Relaxed crystal structures

KSr2Rh (P-3m1), relaxed in r2SCAN:
{"group": "P-3m1", "cell": {"a": 4.433, "c": 10.749}, "sites": [["Rh", "1a", 0, 0, 0], ["Sr", "2d", "1/3", "2/3", 0.1382], ["K", "1b", 0, 0, 0.5]]}

Ba6Rh2As (P-31m), relaxed in r2SCAN:
{"group": "P-31m", "cell": {"a": 7.971, "c": 7.894}, "sites": [["As", "1a", 0, 0, 0], ["Rh", "2c", "1/3", "2/3", 0], ["Ba", "6k", 0.3467, 0, 0.2067]]}

KBa6Rh2As (P-3m1), relaxed in r2SCAN:
{"group": "P-3m1", "cell": {"a": 4.615, "c": 26.821}, "sites": [["As", "1a", 0, 0, 0], ["Ba", "2d", "1/3", "2/3", 0.0667], ["Ba", "2c", 0, 0, 0.2331], ["Rh", "2d", "1/3", "2/3", 0.2928], ["Ba", "2d", "2/3", "1/3", 0.3497], ["K", "1b", 0, 0, 0.5]]}

K3RhAs (P4/nmm), relaxed in r2SCAN:
{"group": "P4/nmm", "origin": 1, "cell": {"a": 4.095, "c": 26.044}, "sites": [["Rh", "2a", 0, 0, 0], ["As", "2c", 0, 0.5, 0.0517], ["K", "2c", 0, 0.5, 0.8831], ["K", "2c", 0, 0.5, 0.2734], ["K", "2c", 0, 0.5, 0.5756]]}

K3RhAs (P4/nmm), relaxed in PBEsol:
{"group": "P4/nmm", "origin": 1, "cell": {"a": 4.059, "c": 25.057}, "sites": [["Rh", "2a", 0, 0, 0], ["As", "2c", 0, 0.5, 0.0541], ["K", "2c", 0, 0.5, 0.8797], ["K", "2c", 0, 0.5, 0.2733], ["K", "2c", 0, 0.5, 0.5755]]}

K3RhGe (P4/nmm), relaxed in r2SCAN:
{"group": "P4/nmm", "origin": 1, "cell": {"a": 4.216, "c": 25.278}, "sites": [["Rh", "2a", 0, 0, 0], ["Ge", "2c", 0, 0.5, 0.0485], ["K", "2c", 0, 0.5, 0.8864], ["K", "2c", 0, 0.5, 0.273], ["K", "2c", 0, 0.5, 0.5766]]}

K3RhSn (P4/nmm), relaxed in PBEsol:
{"group": "P4/nmm", "origin": 1, "cell": {"a": 4.441, "c": 22.365}, "sites": [["Rh", "2a", 0, 0, 0], ["Sn", "2c", 0, 0.5, 0.0611], ["K", "2c", 0, 0.5, 0.8765], ["K", "2c", 0, 0.5, 0.2668], ["K", "2c", 0, 0.5, 0.579]]}

K3RhGe (P21/m), relaxed in r2SCAN:
{"group": "P2_1/m", "cell": {"a": 8.335, "b": 4.24, "c": 26.017, "beta": 89.35}, "sites": [["Rh", "2e", 0.375, 0.25, -0.0006], ["Rh", "2e", 0.8751, 0.25, -0.0006], ["Ge", "2e", 0.1233, 0.25, 0.0474], ["Ge", "2e", 0.6233, 0.25, 0.0473], ["K", "2e", 0.6292, 0.25, 0.889], ["K", "2e", 0.1287, 0.25, 0.889], ["K", "2e", 0.1148, 0.25, 0.2702], ["K", "2e", 0.3857, 0.25, 0.7247], ["K", "2e", 0.3958, 0.25, 0.4243], ["K", "2e", 0.1018, 0.25, 0.5766]]}

K3RhGe (P4/nmm), relaxed in r2SCAN:
{"group": "P4/nmm", "origin": 1, "cell": {"a": 4.229, "c": 48.937}, "sites": [["Rh", "4f", 0, 0, 0.0851], ["Ge", "2c", 0, 0.5, 0.0597], ["Ge", "2c", 0, 0.5, 0.8899], ["K", "2c", 0, 0.5, 0.971], ["K", "2c", 0, 0.5, 0.1436], ["K", "2c", 0, 0.5, 0.7739], ["K", "2c", 0, 0.5, 0.3039], ["K", "2c", 0, 0.5, 0.6176], ["K", "2c", 0, 0.5, 0.4606]]}
